Relaxed structures: Fm-3m SrCl2(111) on P63/mmc MgMoN2(0001)

2 cells of SrCl2(111) on 6 of MgMoN2(0001), with [10-1] along [1-100]; the film is strained by +2.2% and +2.2% in the plane and −2.5% along its normal. The learned potential PET-MAD placed the film on the substrate, for up to three pairs of terminations. DFT then relaxed up to 6 Å on each side of the interface, with the rest of the substrate held and the rest of the film rigid, and the same atoms of each slab alone.

The interface (20 Cl, 30 Mg, 30 Mo, 60 N and 10 Sr atoms), relaxed in r2SCAN+rVV10:
150
Lattice="0 5.0339 0 -8.7189 0 0 0 0 60.48" pbc="T T F"
Mg -8.714 0.036 7.205
Mg -5.808 0.036 7.205
Mg -2.902 0.036 7.205
N -8.717 1.663 8.446
N -5.811 1.663 8.446
N -2.904 1.663 8.446
N -7.263 4.212 8.378
N -4.357 4.212 8.378
N -1.451 4.212 8.378
Mo -5.812 3.339 9.62
Mo -2.906 3.339 9.62
Mo 0 3.339 9.62
Mo -7.265 0.851 9.687
Mo -4.359 0.851 9.687
Mo -1.452 0.851 9.687
N -7.264 4.181 10.926
N -4.358 4.181 10.926
N -1.452 4.181 10.926
N -5.812 1.691 10.967
N -2.906 1.691 10.967
N 0.001 1.691 10.967
Mg -7.265 2.523 12.265
Mg -4.359 2.523 12.265
Mg -1.452 2.523 12.265
Mg -8.717 5.031 12.26
Mg -5.811 5.031 12.26
Mg -2.905 5.031 12.26
N -7.266 0.839 13.605
N -4.359 0.839 13.605
N -1.453 0.839 13.605
N -5.813 3.356 13.605
N -2.906 3.356 13.605
N 0 3.356 13.605
Mo -5.813 1.678 14.897
Mo -2.906 1.678 14.897
Mo 0 1.678 14.897
Mo -7.266 4.195 14.897
Mo -4.359 4.195 14.897
Mo -1.453 4.195 14.897
N -7.266 0.839 16.189
N -4.359 0.839 16.189
N -1.453 0.839 16.189
N -5.813 3.356 16.189
N -2.906 3.356 16.189
N 0 3.356 16.189
Mg -5.813 0 17.523
Mg -2.906 0 17.523
Mg 0 0 17.523
Mg -7.266 2.517 17.523
Mg -4.359 2.517 17.523
Mg -1.453 2.517 17.523
N -5.813 1.678 18.857
N -2.906 1.678 18.857
N 0 1.678 18.857
N -7.266 4.195 18.857
N -4.359 4.195 18.857
N -1.453 4.195 18.857
Mo -7.266 0.839 20.149
Mo -4.359 0.839 20.149
Mo -1.453 0.839 20.149
Mo -5.813 3.356 20.149
Mo -2.906 3.356 20.149
Mo 0 3.356 20.149
N -5.813 1.678 21.441
N -2.906 1.678 21.441
N 0 1.678 21.441
N -7.266 4.195 21.441
N -4.359 4.195 21.441
N -1.453 4.195 21.441
Mg -5.813 0 22.775
Mg -2.906 0 22.775
Mg 0 0 22.775
Mg -7.266 2.517 22.775
Mg -4.359 2.517 22.775
Mg -1.453 2.517 22.775
N -7.266 0.839 24.109
N -4.359 0.839 24.109
N -1.453 0.839 24.109
N -5.813 3.356 24.109
N -2.906 3.356 24.109
N 0 3.356 24.109
Mo -5.813 1.678 25.401
Mo -2.906 1.678 25.401
Mo 0 1.678 25.401
Mo -7.266 4.195 25.401
Mo -4.359 4.195 25.401
Mo -1.453 4.195 25.401
N -7.266 0.839 26.694
N -4.359 0.839 26.694
N -1.453 0.839 26.694
N -5.813 3.356 26.694
N -2.906 3.356 26.694
N 0 3.356 26.694
Mg -5.813 0.009 28.042
Mg -2.906 0.007 28.039
Mg 0 0.009 28.042
Mg -4.36 2.514 28.049
Mg -1.453 2.513 28.049
Mg -7.266 2.516 28.052
N -4.362 4.212 29.35
N -1.452 4.213 29.343
N -8.717 1.669 29.39
N -5.814 1.672 29.392
N -2.907 1.664 29.374
N -7.264 4.217 29.357
Mo -5.811 3.38 30.636
Mo -2.907 3.371 30.623
Mo -0.001 3.378 30.627
Mo -7.264 0.832 30.698
Mo -4.36 0.826 30.691
Mo -1.455 0.824 30.692
N -1.457 4.164 31.841
N -5.799 1.704 31.948
N -2.913 1.702 31.905
N -0.002 1.714 31.947
N -7.271 4.19 31.87
N -4.352 4.171 31.862
Mg -7.258 2.57 33.038
Mg -1.484 2.544 33.076
Mg -4.327 2.557 33.095
Cl -6.022 2.838 35.2
Cl -0.931 0.399 35.888
Sr -2.293 2.935 36.665
Sr -6.916 0.356 36.762
Cl -4.051 0.389 37.51
Cl -8.186 2.896 37.752
Cl -2.504 2.911 39.645
Cl -6.839 0.39 39.724
Sr -3.946 0.393 40.625
Sr -8.305 2.91 40.625
Cl -1.041 0.393 41.575
Cl -5.4 2.909 41.575
Cl -3.946 0.393 43.596
Cl -8.306 2.91 43.596
Sr -1.04 0.393 44.546
Sr -5.399 2.91 44.546
Cl -6.853 0.393 45.495
Cl -2.494 2.909 45.495
Cl -1.04 0.393 47.517
Cl -5.399 2.91 47.517
Sr -6.852 0.393 48.466
Sr -2.493 2.91 48.466
Cl -3.948 0.392 49.406
Cl -8.307 2.909 49.406
Cl -6.858 0.39 51.42
Cl -2.498 2.907 51.42
Sr -3.953 0.387 52.355
Sr -8.312 2.903 52.355
Cl -1.042 0.392 53.39
Cl -5.401 2.908 53.39

The strained slab of Fm-3m SrCl2(111) alone (20 Cl and 10 Sr atoms), relaxed in r2SCAN+rVV10:
30
Lattice="0 5.0339 0 -8.7189 0 0 0 0 30.72" pbc="T T F"
Cl -1.128 0.602 6.517
Cl -5.488 3.119 6.517
Sr -6.942 0.602 7.551
Sr -2.583 3.119 7.551
Cl -4.037 0.6 8.485
Cl -8.397 3.117 8.485
Cl -6.94 0.6 10.499
Cl -2.581 3.117 10.499
Sr -4.034 0.601 11.438
Sr -8.393 3.118 11.438
Cl -1.129 0.6 12.387
Cl -5.488 3.117 12.387
Cl -4.034 0.6 14.409
Cl -8.393 3.117 14.409
Sr -1.127 0.601 15.358
Sr -5.487 3.118 15.358
Cl -6.941 0.6 16.308
Cl -2.582 3.117 16.308
Cl -1.128 0.6 18.33
Cl -5.487 3.117 18.33
Sr -6.94 0.601 19.279
Sr -2.581 3.118 19.279
Cl -4.035 0.6 20.219
Cl -8.395 3.117 20.219
Cl -6.946 0.598 22.233
Cl -2.586 3.115 22.233
Sr -4.041 0.594 23.168
Sr -8.4 3.111 23.168
Cl -1.13 0.599 24.203
Cl -5.489 3.116 24.203
